Relaxed crystal structures

Ag7Sn (Fm-3m), relaxed in r2SCAN:
{"group": "Fm-3m", "cell": {"a": 8.317}, "sites": [["Ag", "4a", 0, 0, 0], ["Ag", "24d", 0, 0.25, 0.25], ["Sn", "4b", 0.5, 0.5, 0.5]]}

Co3InSn2 (P6/mmm), relaxed in r2SCAN:
{"group": "P6/mmm", "cell": {"a": 5.306, "c": 4.226}, "sites": [["Co", "3f", 0.5, 0, 0], ["In", "1a", 0, 0, 0], ["Sn", "2d", "1/3", "2/3", 0.5]]}

Co3InSn2 (P6/mmm), relaxed in PBEsol:
{"group": "P6/mmm", "cell": {"a": 5.25, "c": 4.147}, "sites": [["Co", "3f", 0.5, 0, 0], ["In", "1a", 0, 0, 0], ["Sn", "2d", "1/3", "2/3", 0.5]]}

Ta8Sn (I4/mmm), relaxed in r2SCAN:
{"group": "I4/mmm", "cell": {"a": 9.862, "c": 3.412}, "sites": [["Ta", "8h", 0.3292, 0.3292, 0], ["Ta", "8i", 0.3345, 0, 0], ["Sn", "2a", 0, 0, 0]]}

Ta8Sn (R-3), relaxed in r2SCAN:
{"group": "R-3", "cell": {"a": 8.16, "c": 8.617}, "sites": [["Sn", "3a", 0, 0, 0], ["Ta", "6c", 0, 0, 0.3374], ["Ta", "18f", 0.327, -0.0082, 0.2186]]}

CdGa2SnAs4 (I-42m), relaxed in r2SCAN:
{"group": "I-42m", "cell": {"a": 5.877, "c": 11.784}, "sites": [["Cd", "2a", 0, 0, 0], ["Ga", "4d", 0, 0.5, 0.25], ["Sn", "2b", 0, 0, 0.5], ["As", "8i", 0.2504, 0.2504, 0.1345]]}

CdGa2SnAs4 (I-4), relaxed in r2SCAN:
{"group": "I-4", "cell": {"a": 5.89, "c": 11.698}, "sites": [["Ga", "2a", 0, 0, 0], ["Sn", "2b", 0, 0, 0.5], ["Ga", "2c", 0, 0.5, 0.25], ["Cd", "2d", 0, 0.5, 0.75], ["As", "8g", 0.2265, 0.2505, 0.1264]]}

ZrZn2Sn (P4/mmm), relaxed in r2SCAN:
{"group": "P4/mmm", "cell": {"a": 4.169, "c": 4.171}, "sites": [["Zr", "1a", 0, 0, 0], ["Zn", "2e", 0, 0.5, 0.5], ["Sn", "1c", 0.5, 0.5, 0]]}

ZrZn2Sn (P42/mmc), relaxed in r2SCAN:
{"group": "P4_2/mmc", "cell": {"a": 4.168, "c": 8.338}, "sites": [["Zr", "2e", 0, 0, 0.25], ["Zn", "2c", 0, 0.5, 0], ["Zn", "2f", 0.5, 0.5, 0.25], ["Sn", "2d", 0, 0.5, 0.5]]}

SnGe (F-43m), relaxed in r2SCAN:
{"group": "F-43m", "cell": {"a": 6.129}, "sites": [["Sn", "4a", 0, 0, 0], ["Ge", "4c", 0.25, 0.25, 0.25]]}

Co3InSn2 (P-6m2), relaxed in r2SCAN:
{"group": "P-6m2", "cell": {"a": 5.237, "c": 4.347}, "sites": [["Co", "3j", 0.5009, 0.4991, 0], ["Sn", "1a", 0, 0, 0], ["In", "1d", "1/3", "2/3", 0.5], ["Sn", "1f", "2/3", "1/3", 0.5]]}
